Relaxed surfaces of Tc3N (P-3m1)

Miller indices refer to the conventional cell with roughly a = 2.8 Å, c = 14.1 Å. A slab's termination, or an adsorbate's site, needn't be the most stable one. Unless it was free, the lattice is the bulk crystal's, which may come from another functional.

A (0001) slab (4 N and 12 Tc atoms), relaxed in r2SCAN with the first 6 atoms held:
16
Lattice="2.8012 0 0 0 4.8518 0 0 0 28.4892" pbc="T T F"
N 1.401 0.809 12.099
N 0 3.235 12.099
Tc 0 1.617 13.462
Tc 1.401 4.043 13.462
Tc 1.401 0.809 15.56
Tc 0 3.235 15.56
N 1.401 4.149 7.547
Tc 1.401 0.856 8.647
Tc 0 3.235 8.556
Tc 0 1.632 10.697
Tc 1.401 4.036 10.669
Tc 1.401 3.977 17.745
Tc 0 1.635 17.824
Tc 0 3.324 19.819
Tc 1.401 0.8 19.949
N 0 1.77 20.889

A (0001) slab (2 N and 6 Tc atoms), relaxed in r2SCAN with the first 2 atoms held:
8
Lattice="2.8012 0 0 -1.4006 2.4259 0 0 0 27.0854" pbc="T T F"
Tc 0 1.617 12.058
Tc 1.401 0.809 14.156
Tc 1.401 0.809 7.284
Tc 0 1.617 9.287
N 1.401 0.809 10.694
Tc 0 1.617 16.353
Tc 1.401 0.809 18.546
N 0 1.617 19.57
